Relaxed point defects in MgGa2O4 (Fd-3m)

Each is one defect in a periodic cell, named by the atoms that it adds and removes. Nearby atoms may have rearranged, and its site needn't be the most stable one. Unless it was free, the lattice is the bulk crystal's, which may come from another functional.

One Ga vacancy (Ga23Mg12O48, net moment 1 μB), relaxed in r2SCAN:
83
Lattice="8.3394 4.1697 -4.1697 -20.8484 -16.6787 4.1697 -4.1697 8.3394 -4.1697" pbc="T T T"
Mg 1.067 9.389 -7.326
O -1.983 6.48 -6.194
O -0.074 8.295 -6.158
O 4.32 8.469 -6.201
O -3.506 4.122 -5.771
Mg 3.156 7.29 -5.236
O -2.569 4.217 -4.833
O -4.296 1.909 -4.319
O -6.308 4.04 -4.32
O 2.159 4.098 -4.265
O -0.178 6.312 -4.307
O -10.333 -0.111 -4.243
Ga -8.315 0 -4.195
Ga 2.068 2.121 -4.171
Ga 4.153 4.17 -4.153
Ga -2.177 6.426 -4.208
O -6.37 0.078 -4.078
O -8.253 1.983 -4.074
O 0.068 2.011 -4.073
Ga -6.154 2.154 -4.129
O 6.144 4.268 -4.07
O -12.372 -2.143 -3.991
O -4.021 6.43 -4.044
Mg -11.325 1.171 -3.194
Mg -15.638 -3.107 -3.105
Mg -7.332 -3.131 -3.111
Mg -3.123 1.028 -3.119
O -14.623 -6.425 -2.263
Ga -16.72 -6.324 -2.185
O -12.406 -4.198 -2.228
O -4.179 -4.062 -2.192
O -10.485 -2.311 -2.186
O -2.182 -2.217 -2.154
O -8.266 0.111 -2.176
O 0.079 0.136 -2.186
O -6.352 1.994 -2.167
O 1.972 2.051 -2.18
Ga -8.338 -6.291 -2.068
Ga -10.414 -4.259 -2.102
Ga -18.748 -4.191 -2.072
Ga -4.214 -2.059 -2.084
O -14.415 -1.914 -2.056
Ga -6.267 0.021 -2.101
Ga 2.102 0.09 -2.095
Ga -8.339 2.113 -2.111
Ga -0.032 2.106 -2.085
O -18.682 -6.163 -1.987
O -10.329 -6.22 -1.972
O -8.43 -4.302 -1.972
O -16.77 -4.247 -1.969
Ga -2.288 -4.183 -1.984
Ga -12.471 -2.256 -1.992
O -6.201 -1.969 -1.987
O -4.269 -0.098 -1.974
O -2.015 2.217 -1.987
Ga -14.695 -8.326 -1.882
Mg -9.315 -1.171 -1.184
Mg -13.574 -5.233 -1.04
Mg -5.228 -5.209 -1.007
Mg -1.051 -1.028 -1.047
O -12.611 -10.32 -0.088
O -22.79 -8.311 -0.103
O -16.775 -6.153 -0.086
O -8.436 -6.181 -0.068
O -10.323 -4.305 -0.079
O -4.286 -1.983 -0.097
Ga -14.594 -10.45 0.044
O -14.487 -8.447 0.009
Ga -20.824 -8.339 -0.024
Ga -12.513 -8.339 0.004
Ga -18.737 -6.283 0
Ga -10.424 -6.275 0.032
Ga -8.353 -4.17 0.013
O -16.582 -10.526 0.116
O -18.86 -8.295 0.074
O -12.421 -6.359 0.102
O -6.368 -4.037 0.091
O -10.507 -8.253 0.165
Mg -19.86 -11.455 1.028
O -16.584 -12.437 2.011
O -14.691 -10.54 2.031
O -21.014 -12.595 2.168
Mg -17.707 -13.563 3.181
